Relaxed structures from a DFT study of interstitial H near the interface of amorphous HfO2 on amorphous InGa3Zn2O8

They can include metastable forms and reference structures, such as a clean host or a free molecule. Learned potentials proposed many of the starting structures, and made any amorphous part.

A periodic cell (Ga30HHf40In10O160Zn20, charge -1), relaxed in r2SCAN:
261
Lattice="11 0 0 0 11 0 0 0 25.96" pbc="T T T"
O 0.996 1.236 0.221
Ga 0.863 4.791 0.252
Ga 1.863 9.206 0.65
O 4.332 10.983 0.64
O 4.534 5.713 0.714
O 0.643 7.866 0.71
O 10.265 5.744 0.941
O 3.536 8.418 0.929
Zn 4.793 1.885 1.016
In 9.495 2.589 1.041
O 7.674 9.925 1.341
Zn 7.283 0.823 1.75
O 1.853 5.464 1.715
O 7.182 5.878 1.718
Zn 7.097 7.958 1.803
In 9.761 9.85 1.838
O 0.984 10.347 1.876
O 6.278 2.624 2.101
Ga 4.529 9.78 2.101
Ga 1.403 1.306 2.155
O 3.165 2.028 2.172
O 0.506 2.99 2.243
Zn 5.74 4.571 2.156
Ga 0.513 6.742 2.271
O 9.116 7.766 2.294
O 9.338 0.921 2.4
In 3.486 6.76 2.544
O 8.873 3.77 2.638
Ga 8.887 5.648 2.574
Zn 2.691 3.834 2.692
O 5.253 8.088 2.889
O 5.756 0.066 2.991
O 1.701 7.917 3.057
O 4.254 4.895 3.398
O 3.3 10.189 3.412
O 10.607 5.78 3.568
Zn 4.034 1.002 3.729
Zn 7.55 2.813 3.688
Ga 1.47 9.69 3.736
Ga 0.141 4.013 3.81
O 1.174 0.773 4.032
O 10.318 9.683 3.961
O 8.156 6.125 4.298
In 10.079 0.825 4.505
O 1.88 4.141 4.506
In 9.125 7.979 4.506
Ga 6.763 10.696 4.475
Ga 5.56 7.956 4.729
O 7.181 8.938 4.674
O 8.006 1.053 4.914
O 3.291 6.809 4.881
O 10.229 2.97 5.018
O 6.549 3.617 5.069
Ga 3.396 4.992 5.192
O 3.695 1.979 5.277
Ga 7.188 5.228 5.545
O 1.609 9.318 5.58
O 5.835 6.455 5.699
O 5.888 0.241 5.991
In 1.897 1.287 6.033
Ga 2.733 8.006 6.123
Zn 5.064 2.923 6.185
O 4.558 8.698 6.288
O 9.751 7.941 6.481
O 10.827 0.367 6.555
Zn 0.031 9.359 6.718
Ga 7.467 1.135 6.784
Ga 10.438 3.434 6.79
O 4.041 4.52 6.869
Ga 4.728 10.382 7.104
O 1.067 2.732 7.311
O 7.9 5.224 7.27
O 10.512 5.19 7.269
O 3.023 0.027 7.401
Zn 5.626 7.237 7.415
O 6.31 2.346 7.577
O 9.094 2.343 7.577
Ga 9.108 6.638 7.618
O 2.017 7.472 7.737
O 8.324 10.784 7.802
Ga 9.944 0.661 8.233
O 7.382 7.669 8.231
Zn 0.918 5.903 8.262
O 5.762 10.411 8.615
In 7.685 3.633 8.675
O 0.377 9.869 8.685
Ga 4.188 4.663 8.799
O 4.535 6.659 8.896
Ga 7.437 9.443 8.856
Ga 2.196 10.357 8.912
Zn 1.743 2.664 9.035
Zn 5.464 1.518 9.169
O 3.758 2.859 9.166
O 10.193 6.923 9.218
Ga 2.841 7.407 9.464
O 5.998 4.62 9.639
O 2.351 5.478 9.607
O 3.455 9.193 9.601
O 1.954 0.79 10.005
Ga 10.705 8.709 10.014
O 9.909 1.053 10.086
O 7.173 2.052 10.078
O 8.934 9.361 10.146
In 6.328 6.659 10.18
O 8.857 4.172 10.467
O 6.417 8.846 10.5
O 1.327 7.866 10.615
Ga 9.55 5.889 10.675
Ga 4.859 9.898 10.69
O 4.873 0.719 10.815
O 1.112 3.157 10.783
Ga 8.281 0.924 11.013
Zn 0.487 0.475 11.176
In 3.338 2.013 11.198
O 8.146 6.874 11.206
Ga 1.831 4.829 11.401
Zn 7.177 3.475 11.526
O 3.528 4.049 11.694
O 10.973 5.356 11.697
Ga 7.944 8.809 11.694
O 5.085 6.71 11.876
O 0.081 9.64 11.876
In 10.239 3.139 11.983
O 7.677 10.685 12.233
O 4.495 9.388 12.41
O 8.313 2.104 12.513
Ga 4.736 5.084 12.507
Ga 1.132 8.083 12.499
O 2.1 6.369 12.829
O 10.995 1.326 12.883
O 2.842 0.994 12.954
O 6.214 4.116 12.989
Zn 5.679 8.079 13.197
O 1.312 3.788 13.352
O 10.586 7.451 13.428
O 7.577 8.266 13.397
Zn 10.336 10.418 13.47
Zn 3.442 10.255 13.645
O 9.713 4.196 13.796
Hf 0.232 5.551 13.855
Hf 7.408 0.823 14.071
Hf 1.598 2.024 14.088
O 2.106 8.649 14.079
O 4.268 5.257 14.358
Zn 8.922 7.505 14.528
O 5.732 2.021 14.707
Hf 3.163 6.936 14.693
O 8.88 10.675 14.748
Hf 5.672 4.01 15.035
O 4.904 7.952 14.981
O 0.438 10.685 15.087
O 8.496 2.145 15.331
O 6.093 10.616 15.286
O 1.641 5.694 15.354
O 3.087 2.519 15.509
O 3.258 10.624 15.545
O 7.267 5.067 15.581
O 10.045 5.967 15.609
O 0.499 2.081 15.798
Hf 9.079 4.12 15.761
Hf 9.937 0.83 16.102
Hf 4.603 0.992 16.112
Hf 1.559 9.445 16.149
O 7.933 7.886 16.155
Hf 6.149 8.861 16.419
O 2.694 7.662 16.608
O 10.98 8.101 16.726
O 5.393 3.922 17.038
O 10.936 4.084 17.005
Hf 0.663 6.196 17.061
Hf 1.836 2.97 17.164
O 10.061 10.372 17.519
O 5.942 1.186 17.625
O 5.457 7.172 17.554
O 8.413 4.256 17.691
Hf 9.117 8.475 17.741
Hf 6.82 5.615 17.792
O 3.481 1.844 17.901
O 9.509 1.811 17.89
O 4.917 9.697 17.939
O 7.462 9.669 17.924
O 2.117 10.082 17.913
O 2.164 4.817 18.004
Hf 3.671 8.064 18.43
O 1.028 1.784 18.612
O 8.223 6.823 18.67
Hf 5.275 2.826 18.802
Hf 10.026 3.63 18.852
O 10.734 5.743 18.88
O 1.643 7.497 18.987
Hf 6.386 10.91 19.224
Hf 10.043 0.397 19.259
Hf 2.655 0.477 19.323
O 6.045 4.767 19.413
O 10.125 8.417 19.543
O 3.822 6.447 19.689
O 6.908 2.083 19.8
Hf 1.768 5.61 19.912
O 4.618 0.905 20.001
O 3.23 9.396 20.105
O 8.337 10.784 20.13
O 8.825 4.503 20.221
O 0.751 10.784 20.199
O 0.7 3.89 20.291
O 4.172 3.418 20.423
Hf 9.46 6.465 20.422
O 9.789 2.074 20.477
Hf 0.958 8.75 20.509
O 6.126 9.709 20.955
O 2.357 1.596 21.137
Hf 4.737 5.293 21.173
Hf 7.645 3.218 21.285
O 0.406 6.769 21.254
O 8.045 7.644 21.295
Hf 0.537 2.274 21.457
O 2.64 5.547 21.742
Hf 8.09 9.582 21.802
Hf 4.346 9.002 21.87
O 10.256 9.45 21.907
Hf 4.224 1.972 21.978
O 6.641 4.855 21.968
O 5.302 7.142 22.033
O 2.264 8.408 22.168
O 9.149 5.652 22.427
O 6.236 2.088 22.486
O 4.192 10.919 22.505
O 4.252 3.947 22.892
Hf 7.258 6.62 22.927
O 8.65 2.846 23.017
O 0.441 3.507 23.035
Hf 1.626 6.716 23.081
O 0.453 0.916 23.228
O 7.295 8.629 23.52
O 8.678 10.734 23.472
Hf 10.645 10.121 23.707
Hf 9.631 4.409 23.94
O 0.258 8.144 23.921
O 3.196 1.689 23.985
O 4.297 8.9 24.026
Hf 7.094 2.137 24.401
O 3.15 6.361 24.364
Hf 1.334 2.324 24.489
O 0.32 5.733 24.527
O 5.851 5.906 24.468
O 6.064 0.252 24.608
Hf 3.956 10.828 24.556
O 8.539 6.336 24.698
Hf 4.191 4.478 24.782
O 1.928 10.201 25.052
Hf 7.514 9.943 25.167
O 8.142 3.765 25.304
O 5.445 2.963 25.364
O 2.358 3.867 25.432
Hf 10.181 7.32 25.402
Hf 4.675 7.416 25.376
O 10.743 3.368 25.509
O 9.612 9.369 25.507
H 1.359 0.346 25.837
O 8.174 1.13 25.834
Zn 7.206 5.38 25.848
O 6.345 8.34 25.938

A periodic cell (Ga30HHf40In10O160Zn20, charge +1), relaxed in r2SCAN:
261
Lattice="11 0 0 0 11 0 0 0 25.96" pbc="T T T"
O 6.211 8.469 0.072
Ga 0.874 4.854 0.161
O 0.631 1.349 0.404
Ga 1.805 9.347 0.563
O 4.245 0.097 0.731
O 4.517 5.776 0.752
O 0.466 8.117 0.847
O 10.284 5.848 0.935
O 3.475 8.509 0.942
Zn 4.851 2.098 1.015
H 3.401 0.411 1.103
In 9.743 2.454 1.085
O 7.73 9.966 1.333
Zn 7.328 0.854 1.732
O 1.829 5.513 1.655
O 7.191 5.854 1.694
Zn 7.103 7.957 1.778
In 9.812 9.799 1.822
O 1.074 10.382 1.955
O 3.164 1.987 2.144
Ga 1.345 1.312 2.181
O 6.293 2.623 2.186
Zn 5.754 4.607 2.161
Ga 4.559 9.664 2.179
Ga 0.512 6.774 2.256
O 9.024 7.768 2.344
O 0.609 3.062 2.4
O 9.383 0.867 2.475
Ga 8.904 5.625 2.526
In 3.472 6.724 2.478
O 8.935 3.737 2.56
Zn 2.606 3.824 2.702
O 5.255 8.009 2.898
O 5.78 0.008 2.963
O 1.735 7.85 3.127
O 4.23 4.845 3.379
O 3.353 10.169 3.468
O 10.594 5.822 3.565
Zn 4.077 0.997 3.72
Zn 7.647 2.851 3.68
Ga 1.51 9.644 3.739
Ga 0.141 4.084 3.905
O 10.333 9.624 3.971
O 1.184 0.765 4.083
O 8.163 6.04 4.284
In 10.096 0.772 4.53
In 9.085 7.928 4.5
Ga 6.759 10.626 4.468
O 1.884 4.263 4.567
O 7.119 8.865 4.698
Ga 5.481 7.844 4.753
O 8.023 0.961 4.926
O 3.473 6.86 4.876
O 10.212 2.966 5.034
O 6.617 3.547 5.095
O 3.69 1.996 5.246
Ga 3.457 5.013 5.183
Ga 7.235 5.17 5.568
O 1.636 9.29 5.588
O 5.896 6.394 5.75
O 5.861 0.229 5.955
In 1.924 1.254 6.032
Ga 2.768 7.99 6.13
Zn 5.08 2.892 6.176
O 4.584 8.665 6.341
O 9.754 7.888 6.459
O 10.834 0.313 6.556
Zn 0.041 9.297 6.7
Ga 7.455 1.085 6.771
Ga 10.44 3.392 6.811
O 4.073 4.502 6.853
Ga 4.75 10.357 7.111
O 1.061 2.657 7.311
O 10.547 5.143 7.283
O 7.959 5.169 7.282
O 3.043 0.004 7.386
Zn 5.666 7.204 7.443
O 6.318 2.302 7.571
O 9.093 2.293 7.566
Ga 9.13 6.607 7.63
O 2.041 7.417 7.715
O 8.328 10.729 7.761
Ga 9.936 0.608 8.21
O 7.42 7.63 8.227
Zn 0.935 5.863 8.289
O 5.798 10.395 8.599
In 7.698 3.585 8.68
O 0.397 9.815 8.66
Ga 4.205 4.646 8.794
O 4.548 6.635 8.899
Ga 7.455 9.403 8.854
Ga 2.207 10.329 8.899
Zn 1.766 2.653 9.026
O 3.771 2.847 9.149
Zn 5.465 1.515 9.178
O 10.213 6.894 9.214
Ga 2.855 7.378 9.457
O 6.016 4.604 9.591
O 2.371 5.45 9.605
O 3.476 9.166 9.558
O 1.949 0.768 9.965
O 9.914 0.995 10.038
Ga 10.723 8.688 10.021
O 7.179 2.028 10.081
O 8.947 9.324 10.127
In 6.331 6.622 10.204
O 8.869 4.152 10.443
O 6.427 8.818 10.48
O 1.348 7.839 10.603
Ga 9.562 5.864 10.681
Ga 4.867 9.87 10.681
O 4.841 0.691 10.782
O 1.13 3.132 10.763
Ga 8.311 0.915 11.013
Zn 0.495 0.446 11.147
In 3.316 1.985 11.209
O 8.156 6.853 11.19
Ga 1.845 4.791 11.423
Zn 7.21 3.458 11.539
O 3.548 4.016 11.685
O 10.98 5.32 11.692
Ga 7.955 8.795 11.691
O 5.072 6.683 11.869
O 0.084 9.602 11.856
In 10.261 3.141 12.018
O 7.696 10.667 12.212
O 4.508 9.357 12.392
O 8.338 2.095 12.499
Ga 4.73 5.061 12.528
Ga 1.138 8.041 12.497
O 10.964 1.288 12.818
O 2.112 6.322 12.826
O 2.796 0.931 12.924
O 6.247 4.136 12.97
Zn 5.689 8.052 13.194
O 1.285 3.72 13.328
O 10.588 7.406 13.405
O 7.591 8.235 13.386
Zn 10.357 10.406 13.463
Zn 3.451 10.219 13.632
O 9.706 4.194 13.815
Hf 0.247 5.519 13.873
Hf 7.406 0.806 14.08
Hf 1.544 1.935 14.097
O 2.1 8.62 14.064
O 4.3 5.237 14.376
Zn 8.917 7.441 14.534
O 5.715 2.027 14.694
Hf 3.175 6.918 14.707
O 8.914 10.676 14.734
Hf 5.754 4.02 15.032
O 4.912 7.941 14.971
O 0.528 10.811 15.047
O 8.449 2.137 15.337
O 6.113 10.616 15.259
O 1.659 5.663 15.372
O 3.012 2.431 15.493
O 3.296 10.571 15.529
O 7.34 5.066 15.594
O 10.072 5.953 15.618
O 0.371 2.218 15.75
Hf 9.141 4.081 15.813
Hf 9.929 0.855 16.102
Hf 4.59 0.99 16.098
Hf 1.557 9.467 16.14
O 7.941 7.871 16.159
Hf 6.162 8.865 16.409
O 2.688 7.672 16.598
O 10.985 8.117 16.699
O 5.408 3.961 17.02
Hf 1.819 3.002 17.142
O 10.956 4.131 17.071
Hf 0.683 6.217 17.079
O 10.111 10.389 17.497
O 5.943 1.22 17.596
O 5.472 7.194 17.55
O 8.439 4.281 17.731
Hf 9.128 8.5 17.729
Hf 6.851 5.639 17.788
O 9.509 1.84 17.883
O 3.489 1.883 17.881
O 4.934 9.725 17.912
O 7.487 9.71 17.883
O 2.13 10.098 17.891
O 2.185 4.83 18.022
Hf 3.682 8.087 18.413
O 1.04 1.796 18.561
O 8.236 6.856 18.687
Hf 5.269 2.855 18.777
Hf 10.05 3.655 18.904
O 10.752 5.772 18.919
O 1.649 7.515 18.979
Hf 10.043 0.418 19.25
Hf 6.387 10.942 19.186
Hf 2.66 0.51 19.298
O 6.074 4.782 19.417
O 10.129 8.451 19.539
O 3.835 6.479 19.675
O 6.901 2.112 19.787
Hf 1.775 5.622 19.92
O 4.619 0.947 19.977
O 3.242 9.423 20.074
O 8.327 10.815 20.113
O 0.752 10.802 20.187
O 0.726 3.902 20.341
O 8.862 4.54 20.291
O 4.168 3.46 20.41
Hf 9.453 6.523 20.443
O 9.844 2.085 20.458
Hf 0.966 8.78 20.481
O 6.107 9.738 20.901
O 2.361 1.597 21.128
Hf 4.749 5.338 21.153
Hf 7.603 3.263 21.265
O 0.398 6.814 21.274
O 8.032 7.697 21.325
Hf 0.555 2.273 21.512
O 2.658 5.615 21.749
Hf 4.354 9.021 21.827
Hf 8.041 9.644 21.798
O 10.193 9.482 21.928
Hf 4.21 2.031 21.954
O 6.639 4.907 21.985
O 5.289 7.18 22.011
O 2.269 8.463 22.137
O 6.22 2.127 22.51
O 9.134 5.748 22.515
O 4.221 10.959 22.476
O 8.704 2.795 22.916
O 4.245 3.984 22.881
Hf 7.23 6.688 22.954
O 0.491 3.447 23.123
Hf 1.623 6.792 23.061
O 0.424 0.915 23.243
O 7.144 8.731 23.498
O 8.593 10.805 23.487
Hf 10.581 10.167 23.712
Hf 9.691 4.346 23.825
O 3.183 1.728 23.988
O 0.343 8.252 23.984
O 4.267 8.916 23.99
Hf 7.133 2.21 24.385
O 3.08 6.372 24.422
O 0.299 5.803 24.489
O 5.78 5.987 24.474
Hf 3.959 10.871 24.455
Hf 1.283 2.155 24.668
O 6.021 0.32 24.776
Hf 4.131 4.504 24.75
O 8.414 6.695 24.778
O 8.043 3.955 25.009
O 2.023 10.363 25.034
Hf 7.482 9.952 25.162
O 5.452 3.058 25.388
Hf 10.178 7.363 25.377
Hf 4.616 7.463 25.362
O 10.681 3.499 25.513
O 2.337 3.817 25.461
O 9.57 9.43 25.483
Zn 7.205 5.48 25.794
O 8.208 1.308 25.892

A periodic cell (Ga30HHf40In10O160Zn20, charge +1), relaxed in r2SCAN:
261
Lattice="11 0 0 0 11 0 0 0 25.96" pbc="T T T"
O 6.327 8.354 0.006
Ga 0.865 4.812 0.238
O 0.98 1.243 0.252
Ga 1.847 9.215 0.645
O 4.33 10.985 0.665
O 4.529 5.734 0.751
O 0.594 7.909 0.764
O 3.514 8.421 0.941
Zn 4.772 1.891 1.002
In 9.501 2.584 1.043
O 10.258 5.759 0.96
O 7.669 9.928 1.369
Zn 7.259 0.822 1.743
O 1.84 5.465 1.723
O 7.183 5.87 1.727
Zn 7.085 7.949 1.806
In 9.753 9.84 1.839
O 0.979 10.346 1.907
O 6.248 2.618 2.129
Zn 5.719 4.578 2.114
Ga 4.519 9.775 2.107
Ga 1.4 1.303 2.17
O 3.161 2.027 2.197
O 0.511 2.979 2.287
Ga 0.5 6.736 2.286
O 9.085 7.768 2.337
O 9.345 0.916 2.413
In 3.48 6.755 2.501
O 8.858 3.751 2.641
Ga 8.884 5.633 2.576
Zn 2.677 3.837 2.699
O 5.238 8.085 2.894
O 5.755 0.063 3.011
O 1.695 7.888 3.1
O 4.255 4.896 3.401
O 3.304 10.182 3.434
O 10.594 5.768 3.58
Zn 4.037 1.002 3.735
Zn 7.518 2.834 3.681
Ga 1.474 9.674 3.735
Ga 0.153 4.019 3.832
O 10.277 9.681 3.978
O 1.165 0.759 4.053
O 8.155 6.096 4.312
In 10.069 0.824 4.49
O 1.889 4.196 4.524
In 9.075 7.975 4.509
Ga 6.744 10.664 4.489
Ga 5.484 7.906 4.734
O 7.125 8.906 4.705
O 8.002 1.014 4.918
O 3.39 6.864 4.874
O 10.246 2.955 5.026
O 6.56 3.587 5.112
Ga 3.425 5.027 5.178
O 3.672 1.962 5.292
Ga 7.193 5.209 5.563
O 1.602 9.318 5.58
O 5.853 6.439 5.727
O 5.866 0.253 5.985
In 1.883 1.254 6.035
Ga 2.738 8.02 6.122
Zn 5.038 2.91 6.202
O 4.557 8.702 6.312
O 10.812 0.344 6.541
O 9.748 7.918 6.464
Zn 0.02 9.336 6.708
Ga 7.453 1.13 6.778
Ga 10.434 3.418 6.797
O 4.033 4.527 6.854
Ga 4.727 10.385 7.113
O 1.04 2.669 7.323
O 7.928 5.205 7.275
O 10.527 5.166 7.282
O 3.015 0.011 7.393
Zn 5.64 7.241 7.428
O 6.304 2.337 7.58
O 9.077 2.328 7.558
Ga 9.11 6.632 7.622
O 2.018 7.46 7.716
O 8.317 10.769 7.77
Ga 9.931 0.645 8.209
O 7.397 7.665 8.215
Zn 0.913 5.902 8.282
O 5.775 10.413 8.604
In 7.681 3.622 8.682
O 0.379 9.855 8.664
Ga 4.185 4.675 8.793
Ga 7.439 9.435 8.848
O 4.532 6.669 8.889
Ga 2.193 10.352 8.915
Zn 1.756 2.676 9.03
O 3.759 2.872 9.147
Zn 5.463 1.537 9.18
O 10.195 6.921 9.208
Ga 2.84 7.408 9.452
O 5.996 4.637 9.585
O 2.357 5.479 9.595
O 3.461 9.191 9.576
O 1.944 0.794 9.982
O 9.911 1.032 10.041
Ga 10.706 8.717 10.018
O 7.173 2.058 10.085
O 8.932 9.357 10.123
In 6.318 6.654 10.191
O 8.856 4.177 10.443
O 6.416 8.844 10.479
O 1.33 7.865 10.595
Ga 9.551 5.888 10.677
Ga 4.859 9.896 10.687
O 4.838 0.717 10.783
O 1.125 3.162 10.77
Ga 8.303 0.937 11.008
Zn 0.487 0.476 11.159
In 3.319 2.017 11.206
O 8.145 6.879 11.18
Ga 1.839 4.831 11.414
Zn 7.218 3.478 11.556
O 3.539 4.051 11.672
O 10.971 5.347 11.685
Ga 7.942 8.82 11.683
O 0.074 9.631 11.848
O 5.076 6.708 11.869
In 10.268 3.153 12.012
O 7.68 10.694 12.209
O 4.507 9.388 12.401
O 8.353 2.109 12.498
Ga 4.732 5.083 12.517
Ga 1.135 8.073 12.49
O 10.994 1.314 12.848
O 2.1 6.354 12.811
O 2.831 0.977 12.941
O 6.222 4.128 12.978
Zn 5.686 8.076 13.199
O 1.292 3.762 13.339
O 10.583 7.444 13.402
O 7.586 8.264 13.378
Zn 10.357 10.416 13.466
Zn 3.453 10.247 13.646
O 9.702 4.214 13.794
Hf 0.234 5.552 13.86
Hf 7.411 0.818 14.08
Hf 1.586 1.992 14.101
O 2.106 8.645 14.058
O 4.274 5.261 14.358
Zn 8.92 7.497 14.529
O 5.733 2.031 14.704
Hf 3.169 6.945 14.699
O 8.9 10.68 14.736
Hf 5.691 4.021 15.04
O 4.909 7.961 14.975
O 0.483 10.743 15.062
O 8.486 2.148 15.327
O 6.11 10.625 15.279
O 1.645 5.699 15.353
O 3.067 2.5 15.502
O 3.277 10.613 15.541
O 7.283 5.078 15.581
O 10.05 5.975 15.604
O 0.463 2.131 15.792
Hf 9.09 4.121 15.773
Hf 9.937 0.845 16.103
Hf 4.602 1.002 16.112
O 7.936 7.898 16.152
Hf 1.557 9.463 16.154
Hf 6.154 8.871 16.425
O 2.696 7.681 16.602
O 10.983 8.115 16.712
O 5.394 3.936 17.033
O 10.937 4.111 17.019
Hf 0.667 6.21 17.064
Hf 1.831 2.99 17.163
O 10.088 10.384 17.511
O 5.941 1.2 17.626
O 5.458 7.186 17.551
O 8.414 4.269 17.697
Hf 9.122 8.491 17.738
Hf 6.825 5.632 17.794
O 9.505 1.823 17.89
O 3.481 1.863 17.899
O 4.926 9.71 17.947
O 7.474 9.692 17.916
O 2.123 10.098 17.91
O 2.167 4.833 18.009
Hf 3.673 8.08 18.43
O 1.028 1.806 18.609
O 8.226 6.842 18.673
Hf 5.273 2.842 18.8
Hf 10.025 3.644 18.861
O 10.737 5.76 18.889
O 1.643 7.512 18.985
Hf 6.383 10.922 19.221
Hf 10.035 0.407 19.259
Hf 2.651 0.497 19.322
O 6.043 4.784 19.414
O 10.126 8.436 19.545
O 3.825 6.469 19.694
O 6.902 2.097 19.809
Hf 1.769 5.624 19.914
O 4.613 0.919 20.006
O 3.227 9.41 20.108
O 8.332 10.795 20.136
O 8.824 4.519 20.232
O 0.746 10.799 20.197
O 0.699 3.906 20.306
O 4.171 3.433 20.425
Hf 9.459 6.484 20.423
O 9.79 2.086 20.48
Hf 0.959 8.768 20.505
O 6.122 9.721 20.958
O 2.352 1.605 21.147
Hf 4.739 5.31 21.165
Hf 7.643 3.23 21.289
O 0.404 6.789 21.262
O 8.045 7.661 21.31
Hf 0.534 2.291 21.465
O 2.643 5.568 21.747
Hf 8.078 9.601 21.808
Hf 4.344 9.017 21.867
O 10.243 9.472 21.918
Hf 4.224 1.98 21.97
O 6.637 4.868 21.977
O 5.299 7.155 22.048
O 2.263 8.428 22.177
O 9.147 5.664 22.442
O 6.233 2.103 22.508
O 4.197 10.931 22.519
O 4.243 3.951 22.894
Hf 7.252 6.634 22.927
O 8.651 2.851 23.024
O 0.442 3.516 23.059
Hf 1.625 6.737 23.075
O 0.449 0.927 23.247
O 7.279 8.644 23.537
O 8.662 10.75 23.497
Hf 10.629 10.141 23.711
Hf 9.633 4.413 23.935
O 0.26 8.168 23.942
O 3.196 1.701 24.007
O 4.288 8.913 24.038
Hf 7.094 2.152 24.409
O 3.138 6.363 24.385
Hf 1.331 2.326 24.506
O 0.321 5.752 24.543
O 5.838 5.913 24.489
O 6.064 0.271 24.646
Hf 3.96 10.843 24.56
O 8.53 6.367 24.711
Hf 4.181 4.483 24.766
O 1.928 10.228 25.076
Hf 7.504 9.942 25.176
O 8.143 3.779 25.308
O 5.442 2.983 25.394
Hf 10.177 7.331 25.401
Hf 4.667 7.426 25.365
O 10.744 3.383 25.533
O 2.359 3.87 25.454
O 9.602 9.386 25.54
Zn 7.212 5.395 25.844
H 1.347 0.357 25.857
O 8.17 1.158 25.877
